Relaxed structures: Pm-3m CoAl(110) on P63/mmc AgCoO2(10-10)

3 cells of CoAl(110) on 1 of AgCoO2(10-10), with [001] along [1-210]; the film is strained by +2.5% and +1.3% in the plane and −0.4% along its normal. The learned potential PET-MAD placed the film on the substrate, for up to three pairs of terminations. DFT then relaxed up to 6 Å on each side of the interface, with the rest of the substrate held and the rest of the film rigid, and the same atoms of each slab alone.

The interface (18 Ag, 18 Al, 36 Co and 36 O atoms), relaxed in r2SCAN+rVV10:
108
Lattice="2.8529 0 0 0 12.2422 0 0 0 46.08" pbc="T T F"
O 1.424 0.986 6.639
Ag 1.428 3.066 6.554
O 1.43 5.143 6.639
Co 2.851 0.126 7.431
Co 0.004 6.002 7.432
Ag 1.428 9.185 8.145
O 1.431 7.076 8.18
O 1.425 11.293 8.178
Ag 0.001 3.063 9.021
O 2.852 0.925 9.083
O 0.003 5.202 9.08
Co 1.428 6.153 9.87
Co 1.425 12.213 9.871
O 0.003 7.086 10.692
Ag 0.002 9.183 10.654
O 0.001 11.277 10.691
O 1.427 0.945 11.503
Ag 1.427 3.061 11.492
O 1.428 5.177 11.503
Co 0 0 12.329
Co 0 6.121 12.329
O 1.427 7.08 13.153
Ag 1.427 9.182 13.153
O 1.427 11.283 13.153
O 0 0.959 13.976
Ag 0 3.061 13.976
O 0 5.162 13.976
Co 1.427 0 14.8
Co 1.427 6.121 14.8
O 0 7.08 15.623
Ag 0 9.182 15.623
O 0 11.283 15.623
O 1.427 0.959 16.447
Ag 1.427 3.061 16.447
O 1.427 5.162 16.447
Co 0 0 17.27
Co 0 6.121 17.27
O 1.427 7.08 18.094
Ag 1.427 9.182 18.094
O 1.427 11.283 18.094
O 0 0.959 18.918
Ag 0 3.061 18.918
O 0 5.162 18.918
Co 1.427 0 19.741
Co 1.427 6.121 19.741
O 0 7.08 20.565
Ag 0 9.182 20.565
O 0 11.283 20.565
O 1.427 0.959 21.388
Ag 1.427 3.061 21.388
O 1.427 5.162 21.388
Co 0 0 22.212
Co 0 6.121 22.212
Ag 1.473 9.178 22.996
O 1.427 11.274 23.041
O 1.427 7.082 23.051
O 2.839 0.959 23.826
O 2.84 5.147 23.812
Ag 2.841 3.052 23.96
Co 1.407 0.046 24.677
Co 1.408 6.043 24.677
Ag 0.163 9.159 25.388
O 2.832 6.907 25.615
O 2.831 11.403 25.595
O 1.401 1.203 26.144
O 1.403 4.843 26.109
Co 2.816 0.418 27.093
Co 2.82 5.598 27.079
Ag 0.796 3.02 27.439
Ag 1.79 9.093 27.685
O 1.376 6.22 28.192
O 1.374 12.003 28.185
Co 0.847 1.035 29.548
Co 0.845 4.935 29.544
Al 2.233 2.983 29.629
Al 1.98 7.199 29.598
Al 1.977 11.01 29.586
Co 0.526 9.106 29.865
Al 2.152 0.94 31.539
Al 2.151 5.023 31.538
Co 0.735 2.982 31.587
Co 0.64 7.034 31.606
Co 0.64 11.172 31.603
Al 2.026 9.104 31.7
Co 0.683 0.954 33.553
Al 2.121 2.982 33.566
Co 0.683 5.01 33.553
Al 2.084 7.041 33.572
Co 0.643 9.103 33.617
Al 2.084 11.164 33.57
Co 0.67 2.982 35.545
Co 0.67 7.063 35.545
Co 0.67 11.143 35.545
Al 2.095 0.941 35.552
Al 2.095 5.022 35.552
Al 2.095 9.103 35.552
Co 0.668 0.941 37.491
Al 2.094 2.981 37.534
Co 0.668 5.021 37.491
Al 2.094 7.061 37.534
Co 0.668 9.102 37.491
Al 2.094 11.142 37.534
Co 0.669 2.984 39.414
Co 0.669 7.065 39.414
Co 0.669 11.146 39.414
Al 2.095 0.945 39.553
Al 2.095 5.025 39.553
Al 2.095 9.106 39.553

The strained slab of Pm-3m CoAl(110) alone (18 Al and 18 Co atoms), relaxed in r2SCAN+rVV10:
36
Lattice="2.8529 0 0 0 12.2422 0 0 0 23.04" pbc="T T F"
Al 2.069 2.981 6.529
Al 2.07 7.062 6.528
Al 2.069 11.142 6.528
Co 0.644 0.938 6.669
Co 0.643 5.02 6.67
Co 0.644 9.1 6.667
Al 2.069 0.936 8.548
Al 2.069 5.016 8.548
Al 2.069 9.097 8.547
Co 0.643 2.976 8.593
Co 0.643 7.056 8.592
Co 0.643 11.138 8.592
Co 0.643 0.936 10.537
Al 2.069 2.977 10.531
Co 0.644 5.017 10.538
Al 2.069 7.057 10.532
Co 0.643 9.098 10.537
Al 2.069 11.138 10.531
Al 2.069 0.936 12.511
Co 0.644 2.977 12.505
Al 2.069 5.017 12.511
Co 0.644 7.058 12.505
Al 2.069 9.098 12.511
Co 0.644 11.139 12.505
Co 0.642 0.936 14.45
Al 2.068 2.976 14.494
Co 0.642 5.016 14.45
Al 2.068 7.056 14.494
Co 0.642 9.097 14.45
Al 2.068 11.137 14.494
Co 0.643 2.979 16.373
Co 0.643 7.06 16.373
Co 0.643 11.141 16.373
Al 2.069 0.94 16.512
Al 2.069 5.021 16.512
Al 2.069 9.101 16.512
